Relaxed point defects in Ti3VC4 (R-3m)

Each is one defect in a periodic cell, named by the atoms that it adds and removes. Nearby atoms may have rearranged, and its site needn't be the most stable one. Unless it was free, the lattice is the bulk crystal's, which may come from another functional.

One C vacancy (C47Ti36V12), relaxed in r2SCAN:
95
Lattice="9.0754 5.2397 0 0 -10.4794 0 3.0251 -3.4931 -9.8859" pbc="T T T"
Ti 3.022 -3.492 -9.869
Ti 9.079 -3.491 -9.876
Ti 7.569 -0.872 -9.884
C 3.024 -12.236 -8.614
C 4.537 -9.601 -8.627
C 7.559 -9.609 -8.628
C 3.027 -6.968 -8.61
C 6.055 -6.988 -8.632
C 9.09 -6.995 -8.61
C 4.527 -4.361 -8.61
C 7.566 -4.371 -8.627
C 10.588 -4.362 -8.629
C 6.034 -1.755 -8.612
C 9.071 -1.748 -8.63
C 10.598 0.878 -8.613
Ti 3.026 -10.488 -7.372
Ti 6.056 -10.467 -7.371
Ti 4.545 -7.869 -7.371
Ti 7.551 -7.861 -7.371
Ti 10.522 -7.821 -7.448
Ti 3.026 -5.316 -7.448
Ti 6.04 -5.234 -7.374
Ti 9.068 -5.229 -7.372
Ti 4.603 -2.581 -7.446
Ti 7.573 -2.621 -7.371
Ti 10.581 -2.629 -7.37
Ti 9.084 0.005 -7.374
C 3.025 -8.726 -6.114
C 6.051 -8.733 -6.115
C 4.534 -6.093 -6.113
C 7.568 -6.116 -6.115
C 10.602 -6.128 -6.111
C 6.03 -3.5 -6.113
C 9.075 -3.494 -6.115
C 4.524 -0.887 -6.111
C 7.558 -0.876 -6.113
C 10.593 -0.853 -6.112
C 9.095 1.741 -6.112
V 9.128 -7.016 -4.955
V 3.026 -6.936 -4.951
V 6 -1.771 -4.95
V 4.554 -9.573 -4.937
V 6.076 -7.017 -4.94
V 4.674 -4.447 -4.872
V 7.598 -4.368 -4.941
V 10.57 -4.33 -4.941
V 9.052 -1.776 -4.94
V 3.025 -1.588 -4.873
V 10.453 0.789 -4.873
V 7.53 0.867 -4.937
C 3.024 -10.493 -3.777
C 1.511 -7.868 -3.77
C 4.539 -7.866 -3.769
C 7.558 -7.856 -3.771
C 3.026 -5.227 -3.797
C 6.039 -5.233 -3.779
C 9.071 -5.236 -3.77
C 1.525 -2.625 -3.801
C 4.524 -2.626 -3.8
C 7.569 -2.618 -3.77
C 6.054 0.004 -3.767
C 9.088 0.005 -3.776
Ti 3.027 -3.495 -2.557
Ti 3.024 -8.728 -2.51
Ti 1.515 -6.125 -2.492
Ti 4.532 -6.13 -2.493
Ti 7.569 -6.116 -2.513
Ti 6.063 -3.485 -2.486
Ti 9.075 -3.495 -2.501
Ti 1.496 -0.866 -2.488
Ti 4.556 -0.867 -2.491
Ti 7.558 -0.874 -2.516
Ti 6.049 1.744 -2.506
Ti 9.064 1.755 -2.487
C 1.513 -9.607 -1.26
C 3.025 -6.984 -1.262
C 1.51 -4.365 -1.253
C 4.541 -4.367 -1.253
C 7.56 -4.366 -1.261
C 6.048 -1.75 -1.262
C 4.535 0.872 -1.255
C 7.565 0.876 -1.254
C 9.078 3.49 -1.267
C 6.051 -6.985 -1.249
C 3.024 -1.745 -1.248
C 9.076 -1.748 -1.249
Ti 1.514 -7.851 -0.013
Ti 0.003 -5.247 -0.004
Ti 3.025 -5.237 0.001
Ti 6.036 -5.243 -0.02
Ti 1.524 -2.628 -0.022
Ti 4.528 -2.616 -0.007
Ti 7.566 -2.605 -0.012
Ti 3.036 -0.008 -0.018
Ti 7.548 2.615 -0.013
